Relaxed structures: amorphous Zr64B20Ta8W8

A learned potential made each cell by melting and quenching, and DFT then relaxed it at 0 K.

A cell of the glass, with its volume free (20 B, 8 Ta, 8 W and 64 Zr atoms), relaxed in r2SCAN:
100
Lattice="12.3651 0 0 0 12.3651 0 0 0 12.3651" pbc="T T T"
Zr 7.59 2.98 0.04
Ta 1.334 9.902 0.08
Zr 0.41 2.722 0.201
Ta 5.403 5.344 0.242
B 8.783 9.699 0.612
B 1.382 4.791 0.743
Zr 3.375 3.245 0.763
B 5.055 9.154 1.224
B 1.374 8.087 1.473
Zr 2.394 0.422 1.62
Zr 8.692 5.787 1.585
Zr 12.112 12.084 1.745
Zr 10.015 2.393 1.869
Zr 2.833 6.228 1.94
Zr 11.358 8.87 1.884
B 7.869 1.159 2.146
Zr 5.409 1.298 2.186
B 6.516 5.107 2.225
Zr 12.088 5.645 2.234
B 1.624 4.108 2.266
W 5.561 7.322 2.33
B 4.255 11.635 2.308
Zr 9.239 11.44 2.379
Zr 3.101 9.531 2.579
Zr 8.279 8.548 2.843
Zr 6.155 10.5 2.95
Ta 7.438 3.187 3.19
Zr 0.464 2.313 3.487
W 3.157 2.802 3.666
Zr 4.799 5.015 3.986
B 3.704 7.442 3.969
Zr 1.103 7.823 4.074
Zr 7.567 5.878 4.339
Zr 10.421 7.225 4.346
Zr 10.216 0.915 4.38
Zr 10.429 4.302 4.384
W 1.772 4.871 4.468
Zr 1.054 11.675 4.527
Ta 7.287 0.68 4.616
Zr 3.977 12.278 4.624
Zr 11.129 9.907 4.766
W 5.581 7.982 4.935
Zr 5.294 2.419 5.564
B 0.379 3.824 5.562
Zr 3.315 9.689 5.706
Zr 8.628 10.855 5.686
B 3.426 4.13 5.939
Zr 8.103 3.087 6.15
Zr 2.054 1.995 6.258
Ta 6.015 10.803 6.27
Zr 3.213 6.584 6.363
Zr 8.058 7.903 6.363
B 9.14 0.854 6.608
Zr 12.15 5.993 6.568
Zr 11.295 2.624 6.712
Zr 6.123 5.586 7.029
Zr 0.815 8.959 7.025
Zr 11.206 11.829 7.127
W 1.69 4.312 7.559
Ta 10.151 9.098 7.626
Ta 1.588 11.705 7.588
Zr 6.895 0.802 7.843
Zr 5.198 8.548 7.778
B 7.526 9.905 7.813
Zr 9.25 5.005 7.929
Zr 4.109 12.327 8.221
Zr 4.334 3.537 8.403
W 9.639 1.751 8.609
W 0.328 1.444 8.813
W 7.207 3.327 9.042
Zr 1.86 6.869 9.026
Zr 9.015 11.344 9.325
Zr 11.015 6.963 9.423
Zr 7.926 8.024 9.353
Zr 11.664 3.89 9.538
Zr 2.855 9.783 9.52
B 11.134 0.081 9.578
Zr 12.142 9.925 9.578
Zr 5.06 6.21 9.806
Zr 6.091 10.538 9.849
B 9.865 9.195 10.1
B 8.1 1.569 10.258
Zr 2.629 2.057 10.277
B 9.096 3.245 10.266
B 5.955 4.052 10.674
Zr 5.539 1.482 10.789
Zr 2.163 4.837 10.813
Zr 8.01 5.532 10.8
B 4.319 3.81 10.9
Zr 1.09 12.186 10.993
B 8.529 9.755 11.188
Zr 10.313 1.401 11.403
Zr 0.433 7.013 11.899
Ta 9.761 7.796 11.944
Zr 10.703 10.767 11.935
Zr 3.618 7.972 11.979
Zr 10.513 4.567 12.111
Zr 6.766 8.314 12.188
Zr 4.307 11.116 12.336
Zr 7.654 11.948 12.254

A cell of the glass, with its volume free (20 B, 8 Ta, 8 W and 64 Zr atoms), relaxed in r2SCAN:
100
Lattice="12.3322 0 0 0 12.3322 0 0 0 12.3322" pbc="T T T"
Zr 4.357 10.721 0.037
Ta 2.804 5.952 0.392
Zr 11.65 6.514 0.418
W 9.699 4.377 0.586
Zr 1.896 8.601 0.606
Zr 7.151 2.581 0.747
B 11.184 2.79 0.91
Zr 7.515 6.391 1.216
Zr 4.645 1.202 1.495
B 4.965 6.743 1.477
W 5.232 4.629 1.671
Zr 0.312 10.616 1.85
Zr 7.035 11.615 1.88
B 1.188 5.367 2.037
Zr 9.466 1.755 2.09
B 9.879 5.89 2.138
Zr 9.439 8.526 2.103
Zr 5.096 8.989 2.222
Zr 0.347 1.39 2.416
Zr 2.701 3.42 2.419
Zr 10.078 11.525 2.655
Zr 2.898 11.617 2.75
Zr 12.235 7.428 2.914
Zr 11.395 4.197 3.038
Zr 3.194 6.713 3.213
Zr 8.257 4.136 3.255
B 4.301 4.647 3.736
Zr 6.195 6.397 3.743
Zr 5.619 2.574 3.952
B 10.761 1.194 4.078
Zr 2.034 9.335 4.197
Zr 7.503 9.324 4.153
Zr 9.537 6.607 4.453
Zr 5.448 11.496 4.626
W 0.383 11.929 4.627
Zr 8.115 0.548 4.68
B 9.814 2.523 4.714
Zr 1.504 4.987 4.756
Zr 10.696 9.654 4.82
Zr 2.75 1.349 4.874
B 3.641 3.586 4.909
B 9.916 4.143 5.249
Ta 4.753 8.514 5.289
Zr 12.279 2.414 5.624
B 2.726 7.302 5.767
Zr 0.258 7.796 5.847
Zr 4.408 5.496 6.012
W 3.216 11.132 5.99
B 0.857 10.39 6.113
B 4.702 3.016 6.192
Zr 7.449 3.437 6.224
Zr 10.379 0.076 6.34
W 11.481 5.308 6.364
B 9.173 5.208 6.464
Zr 7.059 6.867 6.63
Zr 8.044 10.266 6.886
Zr 4.938 0.853 7.31
Zr 2.545 3.251 7.302
Zr 9.908 7.545 7.518
Zr 1.252 0.218 7.586
Zr 10.138 3.018 7.586
Zr 2.314 9.13 7.597
Ta 5.204 9.935 7.565
Zr 1.627 6.144 7.739
Ta 11.584 10.174 7.707
B 0.104 4.052 7.772
Zr 8.048 0.689 8.219
Ta 4.705 7.116 8.314
Zr 5.466 4.032 8.53
W 8.496 5.097 8.566
B 7.803 3.064 8.895
W 7.097 8.421 9.069
Ta 11.006 0.184 9.312
B 6.708 6.19 9.256
Ta 0.396 2.514 9.398
Zr 3.335 11.486 9.547
Zr 12.2 7.908 9.64
Zr 9.395 10.053 9.607
W 3.118 1.867 9.755
Zr 11.374 5.162 9.832
Zr 2.716 4.924 9.988
Zr 6.3 11.13 9.963
B 1.134 0.462 10.068
Ta 6.166 1.711 10.218
Zr 2.973 8.186 10.284
Zr 0.683 10.476 10.456
Zr 9.73 2.675 10.667
Zr 8.909 7.021 10.776
Zr 7.167 4.477 11.038
B 1.134 6.315 11.109
Zr 5.408 6.989 11.349
B 4.462 0.596 11.364
Zr 8.551 12.314 11.612
Zr 4.164 3.32 11.836
B 6.067 0.296 12.083
Zr 11.554 0.618 12.083
Zr 7.5 9.342 12.084
Zr 0.696 3.746 12.23
Zr 10.697 9.737 12.218
Zr 2.178 0.549 12.262

A cell of the glass, with its volume free (20 B, 8 Ta, 8 W and 64 Zr atoms), relaxed in r2SCAN:
100
Lattice="12.3781 0 0 0 12.3781 0 0 0 12.3781" pbc="T T T"
Zr 1.22 0.459 0.269
Zr 5.007 7.17 0.26
Zr 8.784 2.002 0.367
Zr 6.122 4.413 0.716
B 3.786 9.365 0.743
Zr 2.704 5.208 0.816
B 10.268 6.274 0.819
Zr 8.592 9.659 0.824
Zr 1.667 7.855 0.86
W 4.18 12.217 0.995
Zr 11.888 2.48 1.261
Zr 3.166 2.415 1.352
Ta 10.331 12.075 1.41
Ta 7.077 12.147 1.507
Zr 12.21 5.397 1.782
Zr 9.167 4.564 1.949
Zr 12.07 9.968 1.852
W 2.591 10.486 2.304
Zr 6.14 2.15 2.459
Ta 10.159 7.612 2.64
W 3.755 7.957 2.705
Zr 5.547 9.979 2.719
Zr 7.194 6.96 2.796
B 9.858 9.954 2.768
B 0.057 7.611 2.869
B 8.674 11.179 2.959
Zr 9.41 1.371 3.241
B 1.376 8.781 3.236
Zr 4.824 5.129 3.265
Zr 0.601 0.481 3.402
B 0.923 10.419 3.92
Zr 3.873 0.273 4.032
B 11.738 6.419 4.004
Zr 1.863 6.451 3.951
Zr 2.155 3.342 4.274
Zr 11.119 3.659 4.331
Ta 7.977 3.752 4.328
Zr 7.151 0.048 4.579
Zr 8.255 9.199 4.619
Zr 10.531 11.275 4.665
W 5.282 7.876 4.756
B 11.238 1.185 4.93
Zr 12.168 8.527 5.131
Zr 2.852 9.335 5.125
B 1.973 1.21 5.232
Zr 5.514 2.866 5.439
Zr 9.719 6.293 5.422
Zr 6.724 6.05 5.81
W 0.215 5.267 5.947
B 5.282 0.568 6.029
Zr 3.717 5.463 5.987
Zr 9.296 1.77 6.229
Zr 5.59 10.521 6.191
Zr 0.797 11.606 6.297
Ta 0.299 2.123 6.355
B 1.239 9.42 7.01
Zr 3.316 1.328 7.225
B 11.361 6.575 7.239
Zr 8.341 11.074 7.211
Zr 8.081 4.182 7.273
W 7.589 8.334 7.431
Zr 10.486 8.907 7.378
Zr 1.649 7.169 7.456
Zr 4.772 7.84 7.672
Zr 3.098 10.555 8.089
Zr 6.31 0.849 8.23
Zr 11.153 3.665 8.224
Zr 1.939 4.07 8.17
Zr 5.355 4.062 8.307
B 6.733 6.293 8.39
Zr 10.495 0.375 8.498
B 3.616 5.803 8.658
Zr 9.3 6.453 8.949
Ta 6.045 10.351 9.017
Zr 0.875 0.858 9.234
Zr 0.592 9.308 9.322
B 4.49 1.987 9.389
Ta 12.188 6.032 9.41
B 5.071 6.239 9.536
B 2.823 2.255 9.619
Zr 8.51 2.695 9.769
Zr 9.086 9.54 9.891
Zr 6.713 7.955 10.175
W 6.969 5.125 10.367
Ta 2.147 6.433 10.42
Zr 3.793 8.699 10.407
Zr 3.614 0.059 10.455
Zr 4.052 4.138 10.745
Zr 8.299 12.182 10.805
W 11.01 1.649 10.963
Zr 1.084 3.502 11.101
Zr 11.26 11.228 11.176
Zr 10.513 4.578 11.403
Zr 5.918 1.63 11.565
Zr 11.299 7.795 11.676
B 0.426 5.818 11.828
Zr 1.888 10.391 11.85
Zr 5.8 10.456 11.907
B 8.202 4.219 11.981
Zr 8.231 6.772 12.279

A cell of the glass, with its volume free (20 B, 8 Ta, 8 W and 64 Zr atoms), relaxed in r2SCAN:
100
Lattice="12.3232 0 0 0 12.3232 0 0 0 12.3232" pbc="T T T"
Zr 4.857 8.899 0.14
Zr 1.306 9.062 0.175
Zr 10.346 8.427 0.543
Zr 0.906 1.603 0.595
Zr 7.817 11.351 0.566
Zr 2.894 11.6 0.622
Zr 5.494 0.461 0.738
B 7.532 1.633 0.823
B 4.267 4.46 0.982
Zr 11.852 11.332 1.183
Zr 7.496 8.303 1.286
Zr 8.56 3.673 1.5
Zr 11.555 4.061 1.497
Ta 6.219 5.676 1.482
Zr 3.417 6.795 1.871
B 3.344 1.31 2.066
Zr 0.318 7.049 2.077
Zr 5.577 2.678 2.386
Zr 2.401 3.705 2.448
W 11.057 1.538 2.469
B 1.187 9.938 2.514
Zr 9.634 6.182 2.625
Ta 9.332 10.838 2.657
Ta 8.383 1.107 3.023
Zr 3.576 9.683 2.969
B 4.047 0.028 3.051
Zr 6.391 10.908 3.234
W 5.801 7.542 3.411
Zr 1.559 12.206 3.386
Zr 11.243 9.397 3.587
B 11.751 5.066 3.8
Zr 7.28 4.653 4.136
Zr 4.557 5.068 4.091
Ta 10.038 3.439 4.258
Zr 1.528 6.223 4.337
Zr 0.516 2.642 4.474
Zr 8.244 8.29 4.455
Zr 10.957 0.192 4.677
Zr 3.529 1.941 4.778
Ta 1.352 9.475 5.02
Zr 10.858 6.933 5.314
Zr 6.397 0.957 5.357
B 8.936 1.403 5.384
Zr 3.803 7.982 5.528
Zr 8.635 11.28 5.512
W 6.192 9.668 5.632
Zr 3.776 11.277 5.58
B 8.171 2.848 5.696
Zr 12.196 4.565 6.304
Zr 2.964 4.615 6.526
Zr 6.123 6.634 6.466
Zr 0.775 12.027 6.586
Zr 8.729 5.04 6.722
Zr 6.032 3.541 6.91
Zr 11.212 9.638 6.902
Zr 10.536 2.44 7.045
B 3.926 2.432 7.122
Zr 0.94 7.249 7.129
W 7.885 1.57 7.646
Zr 8.575 8.173 7.615
W 2.283 9.66 7.584
Zr 1.646 2.175 7.821
Zr 5.348 9.248 8.141
Zr 7.596 11.094 8.298
Zr 4.784 0.557 8.393
B 2.261 11.763 8.422
Zr 3.646 6.804 8.522
Zr 10.405 0.194 8.576
Zr 10.938 5.788 8.565
B 9.835 9.889 8.918
W 1.466 4.832 9.069
Zr 6.695 5.686 9.322
B 6.384 2.524 9.359
Zr 4.035 3.509 9.394
B 8.887 6.646 9.492
Zr 0.21 10.537 9.485
Zr 8.818 3.567 9.703
Zr 1.215 7.538 10.04
W 10.544 8.096 10.012
W 1.928 0.669 10.232
Zr 11.834 2.762 10.182
Zr 3.171 10.245 10.192
B 1.895 2.876 10.343
Zr 7.679 0.842 10.511
Zr 7.577 8.567 10.463
B 5.318 1.593 10.591
Ta 5.794 11.099 10.75
B 4.066 0.364 10.877
B 11.992 0.25 11.044
Zr 10.001 10.875 11.072
Zr 4.219 6.097 11.401
Zr 11.554 5.913 11.53
B 0.964 11.526 11.583
Zr 6.306 3.576 11.725
Ta 8.718 5.983 11.715
B 6.549 6.621 11.745
B 10.006 3.927 11.793
Zr 1.763 4.702 11.972
Ta 3.572 2.351 12.171
Zr 9.981 1.462 12.321

A cell of the glass, with its volume free (20 B, 8 Ta, 8 W and 64 Zr atoms), relaxed in r2SCAN:
100
Lattice="12.3519 0 0 0 12.3519 0 0 0 12.3519" pbc="T T T"
Zr 8.575 10.735 0.014
Zr 6.665 5.962 0.335
Zr 1.428 10.331 0.32
Zr 6.152 2.761 0.397
Zr 10.838 3.136 0.501
Zr 3.829 8.239 0.508
Zr 2.94 5.024 0.631
Zr 11.504 0.128 0.743
B 8.258 4.097 0.746
Ta 3.862 1.025 0.807
B 7.398 0.44 1.035
Zr 10.911 8.654 1.019
Zr 5.33 10.949 1.071
Zr 7.141 8.51 1.444
B 9.133 0.103 1.515
Zr 1.481 2.594 1.473
Zr 0.062 5.492 1.538
B 0.912 8.188 1.648
B 2.071 6.959 1.919
Zr 9.294 6.063 1.979
B 9.932 10.992 2.049
Zr 8.604 2.213 2.421
Ta 4.376 3.443 2.519
Zr 4.565 6.507 2.671
W 6.978 4.31 2.828
W 7.676 11.338 2.825
Zr 2.361 11.989 2.775
Zr 5.651 0.93 3.003
Zr 12.229 10.402 3.095
Zr 12.155 2.481 3.538
W 7.17 6.772 3.627
Zr 2.432 8.809 3.565
Zr 11.832 7.189 3.674
Zr 9.37 9.203 3.67
Zr 2.183 5.032 3.793
Zr 5.632 9.451 3.768
Zr 10.067 0.178 3.909
Zr 9.868 4.493 4.357
B 9.175 6.885 4.509
Zr 2.871 1.914 4.731
B 1.849 10.807 5.042
Zr 6.985 2.159 5.153
Zr 4.888 4.324 5.23
W 4.95 7.197 5.296
Zr 4.213 11.503 5.396
Zr 7.236 11.448 5.663
Zr 0.227 0.309 5.91
Zr 12.286 9.434 5.857
Zr 7.575 5.563 6.016
Zr 9.766 2.202 6.216
Zr 1.106 6.56 6.246
Zr 7.81 8.447 6.182
B 5.529 9.3 6.22
Zr 12.05 3.978 6.328
Ta 10.439 6.862 6.375
Zr 9.818 11.142 6.581
Zr 3.126 8.702 6.665
Ta 2.465 3.94 6.776
B 3.623 6.079 6.779
B 9.788 4.738 7.14
Zr 4.178 1.514 7.785
Zr 7.508 3.519 7.839
Zr 2.163 11.178 7.834
Zr 5.47 7.324 8.13
Zr 7.434 0.913 8.219
W 4.784 4.45 8.168
Zr 5.323 10.606 8.243
B 1.046 4.578 8.385
Ta 0.716 8.505 8.518
Zr 9.884 8.594 8.533
W 11.763 10.934 8.522
Zr 0.875 2.077 8.631
Ta 10.47 0.857 8.679
W 2.488 6.347 8.721
Zr 8.3 6.107 8.939
Zr 11.559 6.082 8.883
B 2.568 4.033 9.124
B 2.56 0.588 9.311
Zr 10.289 3.509 9.343
B 5.538 2.706 9.448
Zr 8.617 11.017 9.465
Ta 3.307 8.734 9.777
B 1.308 10.072 10.091
W 0.742 12.254 10.47
Zr 4.344 5.56 10.581
B 10.753 12.05 10.632
Zr 7.407 3.866 10.666
Zr 6.007 0.54 10.802
B 11.394 1.461 10.806
Zr 3.158 2.329 10.849
Zr 6.157 9.022 10.841
Zr 0.827 4.369 10.922
Zr 11.271 9.61 10.887
Zr 3.522 11.4 10.894
Ta 8.685 7.971 11.345
Zr 8.909 1.28 11.493
Zr 10.143 5.709 11.515
Zr 1.158 7.415 11.522
B 0.539 1.855 11.66
B 1.695 0.592 12.342

A cell of the glass, with its volume free (20 B, 8 Ta, 8 W and 64 Zr atoms), relaxed in r2SCAN:
100
Lattice="12.3578 0 0 0 12.3578 0 0 0 12.3578" pbc="T T T"
W 7.657 3.078 0.15
Zr 9.656 5.231 0.108
B 6.371 1.229 0.222
Zr 4.678 3.583 0.184
Zr 4.308 9.308 0.249
Zr 7.327 7.787 0.476
B 0.284 9.2 0.775
W 1.618 11.116 1.024
Zr 3.576 6.203 1.108
Zr 8.537 0.325 1.281
Zr 0.049 6.704 1.359
B 6.028 0.068 1.506
B 9.026 9.321 1.461
Zr 12.007 1.038 1.732
W 6.954 10.238 1.751
Zr 2.362 1.548 2.19
Zr 9.708 3.045 2.23
B 3.033 4.021 2.176
Zr 6.937 4.963 2.217
Zr 1.997 8.699 2.547
Zr 4.078 11.206 2.529
Zr 5.459 2.233 2.622
Zr 9.531 7.053 2.563
Zr 11.238 9.758 2.614
Zr 0.507 4.136 2.678
B 4.502 4.636 2.893
Zr 5.431 7.597 3.193
Zr 10.096 0.194 3.842
Zr 6.917 12.33 3.861
Zr 8.284 9.599 4.02
Zr 1.132 11.56 4.105
Zr 2.778 5.986 4.181
Zr 12.221 7.059 4.269
Ta 12.349 1.986 4.425
Ta 2.802 3.254 4.402
Zr 7.988 2.733 4.545
Zr 10.443 4.585 4.685
B 0.143 9.436 4.751
Zr 3.776 0.712 4.935
B 6.673 8.226 5.046
B 11.315 10.706 4.987
Zr 7.971 6.31 5.067
Zr 5.221 10.056 5.101
Zr 5.543 4.523 5.17
B 5.84 1.987 5.259
Zr 2.496 8.805 5.364
B 11.641 12.343 5.702
Zr 10.361 8.465 5.918
Zr 0.592 4.152 6.231
B 8.473 4.18 6.428
Zr 9.413 11.403 6.504
W 5.239 7.514 6.587
Zr 10.212 2.09 6.78
Zr 6.295 12.161 6.82
Ta 7.621 8.865 6.999
Zr 0.949 1.205 7.118
Zr 3.936 2.726 7.118
Zr 0.238 10.355 7.056
Zr 0.556 6.974 7.193
Zr 3.183 11.399 7.165
Ta 3.251 5.744 7.349
Zr 7.108 2.459 7.536
Zr 10.209 5.573 7.524
B 5.543 9.824 7.63
Zr 6.871 5.654 7.879
B 4.663 0.697 8.16
B 8.657 0.586 8.348
Zr 3.065 8.617 8.289
W 9.638 9.597 8.63
B 4.834 6.704 8.655
W 7.595 11.055 9.006
B 9.532 1.83 9.133
Zr 11.618 3.017 9.175
Zr 1.811 4.153 9.218
Zr 10.933 12.188 9.193
W 2.881 1.172 9.25
B 1.641 6.719 9.259
Ta 4.623 4.256 9.454
Zr 11.958 8.733 9.558
Zr 6.083 8.5 9.702
Zr 4.661 11.044 9.656
Zr 8.632 3.96 9.791
Zr 8.987 7.182 9.871
Zr 5.639 1.696 10.147
Zr 1.792 10.932 10.195
Zr 11.918 5.862 10.41
Ta 3.597 6.516 10.467
B 3.67 8.924 10.464
Ta 8.186 0.86 10.743
B 3.292 2.582 10.827
Zr 6.502 5.614 11.192
Zr 0.951 1.164 11.259
Zr 8.763 10.176 11.423
Zr 1.619 8.1 11.534
Zr 10.561 2.239 11.755
W 6.313 11.342 11.877
Zr 11.493 11.108 12.096
Zr 3.898 0.474 12.22
Zr 1.572 3.925 12.282
Ta 10.552 8.153 12.319
